Relaxed surfaces of MgSc6N2 (P-3m1)

Miller indices refer to the conventional cell with roughly a = 3.2 Å, c = 36.9 Å. A slab's termination, or an adsorbate's site, needn't be the most stable one. Unless it was free, the lattice is the bulk crystal's, which may come from another functional.

A (0001) slab (4 Mg, 8 N and 24 Sc atoms, net moment 0.7 μB), relaxed in r2SCAN with the first 30 atoms held:
36
Lattice="3.228 0 0 -1.614 2.7955 0 0 0 86.3615" pbc="T T F"
Sc 0 0 12.752
N 1.614 0.932 13.886
Sc 0 1.864 15.243
N 0 0 16.548
Sc 1.614 0.932 17.735
Sc 0 1.864 20.606
Sc 1.614 0.932 23.263
Sc 0 1.864 25.962
Sc 1.614 0.932 28.62
Sc 0 1.864 31.319
Sc 1.614 0.932 33.976
Sc 0 1.864 36.847
N 0 0 38.034
Sc 1.614 0.932 39.339
N 0 1.864 40.696
Sc 0 0 41.83
Mg 1.614 0.932 44.532
Mg 0 1.864 47.132
Sc 0 0 49.834
N 1.614 0.932 50.968
Sc 0 1.864 52.325
N 0 0 53.63
Sc 1.614 0.932 54.817
Sc 0 1.864 57.687
Sc 1.614 0.932 60.345
Sc 0 1.864 63.044
Sc 1.614 0.932 65.702
Sc 0 1.864 68.401
Sc 1.614 0.932 71.058
Sc 0 1.864 73.929
Mg 1.614 0.932 7.399
Mg 0 1.864 10.022
N 0 0 75.125
Sc 1.614 0.932 76.412
N 0 1.864 77.791
Sc 0 0 78.897

A (0001) slab (4 Mg, 8 N and 24 Sc atoms), relaxed in r2SCAN:
36
Lattice="3.228 0 0 -1.614 2.7955 0 0 0 86.4633" pbc="T T F"
Mg 0 1.864 7.43
Sc 0 0 10.151
N 1.614 0.932 11.294
Sc 0 1.864 12.648
N 0 0 13.951
Sc 1.614 0.932 15.142
Sc 0 1.864 18.01
Sc 1.614 0.932 20.658
Sc 0 1.864 23.356
Sc 1.614 0.932 26.015
Sc 0 1.864 28.713
Sc 1.614 0.932 31.359
Sc 0 1.864 34.229
N 0 0 35.423
Sc 1.614 0.932 36.718
N 0 1.864 38.084
Sc 0 0 39.211
Mg 1.614 0.932 41.928
Mg 0 1.864 44.535
Sc 0 0 47.252
N 1.614 0.932 48.379
Sc 0 1.864 49.745
N 0 0 51.041
Sc 1.614 0.932 52.234
Sc 0 1.864 55.104
Sc 1.614 0.932 57.75
Sc 0 1.864 60.448
Sc 1.614 0.932 63.107
Sc 0 1.864 65.805
Sc 1.614 0.932 68.453
Sc 0 1.864 71.322
N 0 0 72.513
Sc 1.614 0.932 73.815
N 0 1.864 75.169
Sc 0 0 76.313
Mg 1.614 0.932 79.033
